Relaxed surfaces of Ag2InAlTe4 (I-4)

Miller indices refer to the conventional cell with roughly a = 6.4 Å, c = 12.6 Å. A slab's termination, or an adsorbate's site, needn't be the most stable one. Unless it was free, the lattice is the bulk crystal's, which may come from another functional.

A (101) slab (6 Ag, 3 Al, 3 In and 12 Te atoms), relaxed in r2SCAN with the first 11 atoms held:
24
Lattice="6.4491 0 0 -3.2245 7.0139 0 0 0 30.7788" pbc="T T F"
Ag 3.225 2.766 12.125
Te 1.53 0.677 12.927
In 0 5.531 13.556
Te 4.898 3.307 14.313
Al 0 1.283 14.988
Te 1.695 6.264 15.682
Ag 3.225 4.049 16.42
Te 1.551 1.9 17.03
Ag 0 6.815 17.852
Te -1.695 4.726 18.654
In 0 2.567 19.283
Te 1.544 3.629 7.253
Te -1.606 6.152 8.338
In 2.806 1.614 8.572
Al 0.017 4.282 9.234
Te 5.049 2.164 10.078
Ag -3.053 6.877 10.592
Te 1.547 4.882 11.307
Te 4.927 0.298 20.004
Al 3.295 5.322 20.789
Te 1.828 3.167 21.359
Ag 2.827 0.476 21.722
Ag -0.113 4.616 22.417
Te -2.22 6.026 23.1

A (110) slab (12 Ag, 6 Al, 6 In and 24 Te atoms), relaxed in r2SCAN:
48
Lattice="9.1204 0 0 0 12.4575 0 0 0 28.0805" pbc="T T F"
Te 6.622 1.871 7.172
Te 2.011 7.932 7.292
Ag 7.969 12.345 8.218
Te 8.776 3.817 8.511
Te 4.357 11.176 8.881
In 1.074 6.208 9.14
Al 2.493 9.479 9.298
Te 4.582 4.7 9.447
Al 6.522 2.908 9.538
Te 0.033 10.568 9.763
Ag 2.034 3.65 10.061
Ag 6.319 9.847 10.143
Ag 4.63 12.127 11.423
Te 2.47 8.021 11.612
In 9.096 0.012 11.807
Te 6.728 1.548 11.765
In 4.6 6.137 11.828
Ag 0.276 6.333 11.807
Te 2.344 1.538 11.861
Te 6.931 7.761 11.855
Te 0.123 4.595 13.928
Te 4.721 10.803 13.91
Al 2.256 3.018 14.024
Ag 6.826 3.193 14.005
Al 6.865 9.247 14.057
Ag 2.294 9.421 14.076
Te 4.399 4.575 14.17
Te 8.997 10.824 14.152
Te 2.189 1.532 16.226
Te 6.776 7.767 16.219
Ag 8.845 0.104 16.274
In 0.024 6.241 16.273
Te 2.392 7.777 16.315
In 4.521 12.366 16.252
Te 6.65 1.792 16.468
Ag 4.491 5.898 16.658
Ag 2.801 3.619 17.937
Ag 7.087 9.879 18.02
Te 9.087 4.34 18.317
Al 2.598 9.137 18.542
Te 4.539 10.929 18.633
Al 6.627 3.25 18.782
In 8.046 12.437 18.94
Te 4.763 4.947 19.2
Te 0.344 10.045 19.569
Ag 1.151 6.116 19.863
Te 7.11 1.703 20.789
Te 2.499 8.1 20.909

A (101) slab (6 Ag, 3 Al, 3 In and 12 Te atoms), relaxed in r2SCAN with the first 12 atoms held:
24
Lattice="6.4491 0 0 -3.2245 7.0139 0 0 0 30.844" pbc="T T F"
Al 0 1.283 11.495
Te 1.695 6.264 12.19
Ag 3.225 4.049 12.927
Te 1.551 1.9 13.537
Ag 0 6.815 14.359
Te -1.695 4.726 15.161
In 0 2.567 15.791
Te 4.898 0.342 16.547
Al 3.225 5.332 17.222
Te 1.695 3.299 17.917
Ag 3.225 1.084 18.654
Te -1.673 5.949 19.264
Te 1.113 4.76 7.493
Ag 3.093 6.274 8.285
Ag 2.888 3.369 9.015
Te 1.653 0.775 9.492
In 0.116 5.527 9.965
Te -1.511 3.354 10.832
Ag 0.147 3.996 20.159
Te 4.893 1.798 20.782
In 3.214 6.516 21.551
Al 2.794 2.166 22.211
Te 1.6 4.429 22.501
Te 1.772 0.277 23.539

A (102) slab (10 Ag, 5 Al, 5 In and 20 Te atoms), relaxed in r2SCAN with the first 8 atoms held:
40
Lattice="6.4491 0 0 0 17.9318 0 0 0 23.5621" pbc="T T F"
Te 4.776 6.423 11.68
Ag 0 4.171 11.789
Ag 0 8.654 11.789
Te 4.919 10.989 11.797
Al 0 13.137 11.789
Te 4.898 15.27 11.795
In 0 17.62 11.789
Te 4.754 1.935 11.882
Te 4.689 15.752 6.896
Te 4.576 11.076 7.034
Te 4.9 1.968 7.06
Te 4.615 6.471 7.379
Ag 5.913 8.907 7.936
Ag 5.729 13.411 7.925
Al 5.921 17.666 7.924
In 6.033 4.241 8.143
Ag 3.515 15.235 9.345
Ag 3.388 1.822 9.435
In 3.278 11.032 9.423
Te 1.555 17.597 9.434
Al 3.182 6.546 9.571
Te 1.669 8.656 9.559
Te 1.495 13.238 9.619
Te 1.847 4.231 9.674
Te 1.598 13.209 13.898
Te 1.639 3.952 14.041
In 3.184 6.247 14.012
Te 1.677 8.682 14.025
Te 1.684 17.594 14.048
Al 3.249 1.809 14.126
Ag 3.358 11.023 14.127
Ag 3.62 15.498 14.276
Al 6.031 8.592 15.469
Ag 5.861 3.964 15.631
Ag 5.815 17.411 15.622
In 5.93 13.123 15.658
Te 4.836 6.478 16.285
Te 4.467 1.774 16.353
Te 4.882 10.65 16.487
Te 4.671 15.186 16.798

A (121) slab (8 Ag, 4 Al, 4 In and 16 Te atoms), relaxed in r2SCAN with the first 12 atoms held:
32
Lattice="7.7196 0 0 0.3618 11.9433 0 0 0 25.2585" pbc="T T F"
Te 5.363 7.745 10.788
In 2.694 6.883 11.034
Te 3.772 0.17 11.324
Ag 1.528 11.154 11.736
Te 2.651 4.244 12.015
Ag 7.72 3.482 12.439
Te 1.32 8.573 12.82
Al 6.554 7.754 13.141
Te 7.695 0.943 13.598
In 5.026 0.082 13.844
Te 6.466 5.312 14.134
Ag 3.86 4.353 14.546
Te 3.907 10.347 6.801
Te 2.678 2.652 7.993
Al 2.082 9.501 8.194
Te 1.728 6.913 8.406
In 0.442 1.518 9.001
Ag 4.799 10.162 9.35
Te 7.792 10.835 9.278
Ag 7.104 6.063 9.494
Te 6.348 3.421 9.949
Al 3.828 2.605 10.301
Te 5.159 9.33 14.741
Te 3.509 1.746 15.467
Ag 2.276 8.609 15.476
Al 1.079 0.76 16.049
In 0.752 4.875 16.019
Ag 7.331 9.754 16.172
Te 3.007 6.16 16.571
Ag 5.556 2.222 17.02
Te 1.764 10.564 17.415
Te 0.31 2.688 17.721
